Relaxed point defects in Ti5Re4 (P-3m1)

Each is one defect in a periodic cell, named by the atoms that it adds and removes. Nearby atoms may have rearranged, and its site needn't be the most stable one. Unless it was free, the lattice is the bulk crystal's, which may come from another functional.

One interstitial O atom (ORe32Ti40), relaxed in r2SCAN with the lattice free:
73
Lattice="8.82 0 0 0 0.0561 -16.3544 13.23 7.7587 -16.381" pbc="T T T"
Ti 11.069 6.538 -29.246
Ti 15.411 6.538 -29.246
Re 17.65 7.793 -27.402
Re 13.24 7.517 -27.151
Ti 11.035 6.453 -26.293
Ti 15.444 6.453 -26.293
Re 8.83 5.177 -25.456
Re 13.24 5.142 -25.426
Ti 17.65 7.748 -24.568
Ti 13.24 7.739 -24.515
Re 11.029 6.461 -23.633
Re 15.45 6.461 -23.633
Ti 8.83 5.182 -22.817
Ti 13.24 5.174 -22.802
Re 6.625 3.904 -21.723
Re 11.034 3.904 -21.723
Re 13.24 7.758 -21.727
Re 17.65 7.755 -21.733
Ti 4.42 2.623 -21.086
Ti 8.83 2.627 -21.092
Ti 11.033 6.478 -21.097
Ti 15.446 6.478 -21.097
Ti 8.83 5.195 -19.85
Ti 13.24 5.196 -19.848
Re 6.624 3.916 -19.21
Re 11.035 3.915 -19.21
Re 13.24 7.765 -19.217
Ti 8.83 2.637 -18.134
Ti 13.24 2.639 -18.122
Ti 15.447 6.49 -18.131
Ti 19.853 6.49 -18.131
Re 6.624 1.357 -17.286
Re 11.036 1.357 -17.286
Re 13.24 5.204 -17.303
Re 17.65 5.216 -17.307
Ti 4.42 0.086 -16.369
Ti 8.83 0.065 -16.366
Ti 11.036 3.933 -16.389
Ti 15.443 3.933 -16.389
Re 13.24 2.643 -15.465
Re 8.83 2.661 -15.516
Re 15.431 6.502 -15.479
Re 19.869 6.502 -15.479
Ti 17.65 5.273 -14.667
Ti 6.627 1.368 -14.636
Ti 11.032 1.368 -14.636
Ti 13.24 5.199 -14.64
Re 8.83 0.095 -13.582
Re 11.065 3.944 -13.571
Re 15.415 3.944 -13.571
Re 4.42 0.076 -13.536
Ti 8.83 2.912 -13.031
Ti 4.42 2.581 -12.888
O 8.83 1.435 -11.858
Ti 6.72 1.306 -11.685
Ti 10.939 1.306 -11.685
Ti 13.24 5.109 -11.677
Ti 17.65 5.234 -11.647
Re 6.614 3.873 -11.026
Re 11.046 3.873 -11.026
Ti 4.42 2.542 -9.952
Ti 8.83 2.583 -9.955
Re 2.215 1.271 -9.099
Re 6.624 1.271 -9.099
Ti 6.62 3.83 -8.2
Ti 11.039 3.83 -8.2
Re 4.42 2.544 -7.274
Re 8.83 2.562 -7.286
Ti 2.219 1.28 -6.444
Ti 6.62 1.28 -6.444
Ti 2.215 1.287 -3.479
Ti 6.624 1.287 -3.479
Re 4.42 0.01 -2.839
